Relaxed surfaces of BiNiAsO5 (P-1)

Miller indices refer to the conventional cell with roughly a = 5.2 Å, b = 6.7 Å, c = 6.8 Å, alpha = 111.2°, beta = 107.6°, gamma = 95.4°. A slab's termination, or an adsorbate's site, needn't be the most stable one. Unless it was free, the lattice is the bulk crystal's, which may come from another functional.

A (1-11) slab (12 As, 12 Bi, 12 Ni and 60 O atoms), relaxed in r2SCAN+rVV10+U:
96
Lattice="8.092 0 0 3.5597 14.8254 0 0 0 26.9066" pbc="T T F"
O 0.752 1.134 8.122
O 2.532 8.546 8.122
O 1.439 3.865 8.663
O 3.218 11.278 8.663
O 4.053 5.54 8.839
O 5.833 12.953 8.839
As 8.59 2.505 9.059
As 10.37 9.918 9.059
O 6.983 3.049 9.252
O 8.763 10.462 9.252
Ni 1.641 0.059 9.545
Bi 6.202 5.429 9.469
Ni 3.421 7.472 9.545
Bi 7.982 12.842 9.468
Bi 3.027 4.344 10.179
Bi 4.807 11.757 10.178
O 6.26 0.424 10.369
O 8.04 7.837 10.369
O 1.138 1.87 10.539
O 2.918 9.283 10.539
O 5.134 7.162 10.575
O 6.914 14.574 10.575
O 2.23 6.308 10.658
O 4.01 13.721 10.658
Ni 5.913 2.329 10.828
Ni 7.693 9.742 10.828
O 5.316 4.28 10.97
O 7.095 11.693 10.97
O 7.903 5.267 11.248
O 9.683 12.68 11.248
As 8.793 6.722 11.351
As 10.573 14.134 11.351
O 4.379 1.794 12.113
O 6.159 9.207 12.113
As 3.547 0.317 12.183
As 5.327 7.73 12.184
O 7.044 2.71 12.407
O 8.824 10.123 12.407
Ni 6.493 4.688 12.684
Ni 8.273 12.101 12.684
O 1.999 0.614 12.817
Bi 1.124 2.746 12.81
O 3.779 8.027 12.817
Bi 2.904 10.159 12.81
O 9.08 7.264 12.903
O 10.86 14.676 12.903
O 6.125 6.623 13.143
O 7.905 14.036 13.143
O 2.945 5.212 13.763
O 4.725 12.625 13.764
O 8.082 4.572 14.003
O 9.862 11.985 14.003
Bi 6.166 1.677 14.096
O 5.29 3.809 14.089
Bi 7.946 9.09 14.097
O 7.07 11.222 14.09
Ni 2.577 7.148 14.222
Ni 4.357 14.56 14.223
O 8.337 1.713 14.5
O 10.117 9.126 14.5
As 3.743 4.106 14.723
As 5.523 11.518 14.723
O 2.911 2.629 14.793
O 4.69 10.042 14.793
As 8.369 5.114 15.555
As 10.148 12.527 15.556
O 9.258 6.569 15.658
O 11.038 13.981 15.658
O 1.974 0.143 15.936
O 3.754 7.556 15.936
Ni 1.377 2.094 16.079
Ni 3.157 9.507 16.079
O 6.84 5.528 16.249
O 8.619 12.94 16.249
O 3.936 4.674 16.332
O 5.716 12.087 16.332
O 6.152 2.552 16.367
O 7.932 9.965 16.367
O 1.03 3.999 16.537
O 2.81 11.411 16.537
Bi 4.263 0.079 16.728
Bi 6.042 7.491 16.728
Ni 5.649 4.364 17.361
Bi 2.868 6.406 17.438
Ni 7.429 11.776 17.361
Bi 4.648 13.819 17.438
O 8.399 1.374 17.654
O 10.179 8.786 17.654
As 6.792 1.918 17.847
As 8.571 9.331 17.847
O 5.017 6.295 18.068
O 6.797 13.708 18.068
O 5.851 0.558 18.244
O 7.631 7.971 18.244
O 6.538 3.289 18.785
O 8.318 10.702 18.785

A (1-11) slab (20 As, 20 Bi, 20 Ni and 100 O atoms), relaxed in r2SCAN+rVV10+U with the first 64 atoms held:
160
Lattice="8.092 0 0 3.5597 14.8254 0 0 0 33.7414" pbc="T T F"
O 3.03 5.233 13.617
O 4.81 12.646 13.617
Bi 6.168 1.613 13.962
Bi 7.948 9.026 13.962
O 5.318 3.757 14.123
O 8.116 4.516 14.065
O 7.098 11.17 14.123
O 9.895 11.929 14.065
Ni 2.532 7.141 14.154
Ni 4.312 14.554 14.154
O 8.321 1.745 14.547
O 10.101 9.158 14.547
O 2.802 2.738 14.7
As 3.763 4.155 14.672
O 4.582 10.151 14.7
As 5.543 11.567 14.672
O 9.223 6.497 15.624
O 11.003 13.91 15.624
As 8.262 5.08 15.652
As 10.042 12.493 15.652
O 1.924 0.077 15.777
O 3.704 7.489 15.777
Ni 1.401 2.094 16.17
O 6.707 5.478 16.201
Ni 3.181 9.506 16.17
O 8.487 12.89 16.201
O 3.91 4.719 16.259
O 5.69 12.132 16.259
Bi 4.077 0.209 16.362
Bi 5.857 7.622 16.362
O 8.995 4.002 16.707
O 10.775 11.415 16.707
O 5.986 2.632 17.034
O 7.766 10.045 17.034
Bi 2.812 6.425 17.379
Bi 4.592 13.838 17.379
O 8.274 1.157 17.541
O 2.979 1.915 17.482
O 10.053 8.569 17.541
O 4.759 9.328 17.482
Ni 5.488 4.541 17.571
Ni 7.268 11.953 17.571
O 4.965 6.557 17.964
O 6.745 13.97 17.964
O 5.758 0.137 18.118
As 6.719 1.554 18.089
O 7.537 7.55 18.118
As 8.499 8.967 18.089
O 4.087 3.896 19.041
O 5.867 11.309 19.041
As 3.126 2.48 19.069
As 4.906 9.892 19.069
O 6.66 4.889 19.195
O 8.44 12.302 19.195
O 1.571 2.877 19.618
Ni 6.137 6.906 19.588
O 3.351 10.29 19.618
Ni 7.916 14.318 19.588
O 6.865 2.118 19.677
O 8.645 9.531 19.677
Bi 8.813 5.021 19.78
Bi 10.593 12.434 19.78
O 3.859 1.401 20.124
O 5.639 8.814 20.124
O 0.784 1.133 8.092
O 2.564 8.545 8.092
O 1.469 3.872 8.657
O 3.249 11.284 8.657
O 4.061 5.524 8.849
O 5.84 12.937 8.849
As 8.632 2.497 9.045
As 10.412 9.91 9.045
O 7.018 3.047 9.23
O 8.798 10.459 9.23
Ni 1.659 0.06 9.534
Bi 6.203 5.398 9.457
Ni 3.439 7.473 9.534
Bi 7.983 12.811 9.457
Bi 3.028 4.333 10.195
Bi 4.808 11.746 10.195
O 6.274 0.421 10.297
O 8.054 7.834 10.297
O 1.189 1.864 10.51
O 2.969 9.276 10.51
O 2.236 6.312 10.649
O 5.143 7.134 10.594
O 4.016 13.725 10.649
O 6.923 14.547 10.593
Ni 5.942 2.32 10.782
Ni 7.722 9.733 10.782
O 5.331 4.249 10.966
O 7.111 11.662 10.966
O 7.894 5.276 11.252
As 8.788 6.724 11.293
O 9.674 12.689 11.252
As 10.568 14.137 11.293
O 4.465 1.71 12.149
O 6.245 9.123 12.149
As 3.54 0.275 12.201
As 5.32 7.687 12.201
O 7.05 2.692 12.374
O 8.829 10.105 12.374
Ni 6.514 4.657 12.717
Ni 8.294 12.07 12.716
O 2.011 0.638 12.822
O 3.791 8.051 12.822
Bi 1.161 2.803 12.912
O 9.044 7.288 12.854
Bi 2.941 10.216 12.912
O 10.824 14.701 12.854
O 6.1 6.587 13.192
O 7.88 14 13.192
O 0.789 0.047 20.549
O 2.569 7.46 20.549
Bi 5.728 3.831 20.829
Bi 7.508 11.244 20.829
O 4.878 5.997 20.919
O 7.717 6.759 20.887
O 6.658 13.409 20.919
O 9.497 14.172 20.887
Ni 8.467 1.977 21.025
Ni 10.247 9.39 21.025
O 7.931 3.942 21.367
O 9.711 11.355 21.367
As 3.349 6.36 21.54
As 5.128 13.772 21.54
O 2.424 4.924 21.593
O 4.204 12.337 21.592
As 7.973 7.323 22.448
As 9.753 14.735 22.448
O 7.087 1.358 22.489
O 8.867 8.771 22.489
O 1.558 2.385 22.775
O 3.338 9.798 22.775
Ni 9.039 4.314 22.96
Ni 10.819 11.727 22.96
O 4.653 0.322 23.092
O 3.526 6.913 23.148
O 6.432 7.735 23.092
O 5.305 14.326 23.148
O 5.7 4.771 23.231
O 7.479 12.183 23.231
O 8.707 6.213 23.445
O 10.487 13.626 23.445
Bi 3.861 2.301 23.547
Bi 5.641 9.714 23.547
Ni 5.23 6.574 24.207
Ni 7.01 13.987 24.207
Bi 0.686 1.236 24.285
Bi 2.466 8.649 24.285
O 7.963 3.588 24.511
O 9.742 11 24.511
As 6.349 4.137 24.696
As 8.129 11.55 24.696
O 2.828 1.11 24.893
O 4.608 8.523 24.893
O 5.42 2.763 25.085
O 7.2 10.175 25.085
O 6.105 5.502 25.649
O 7.884 12.914 25.649
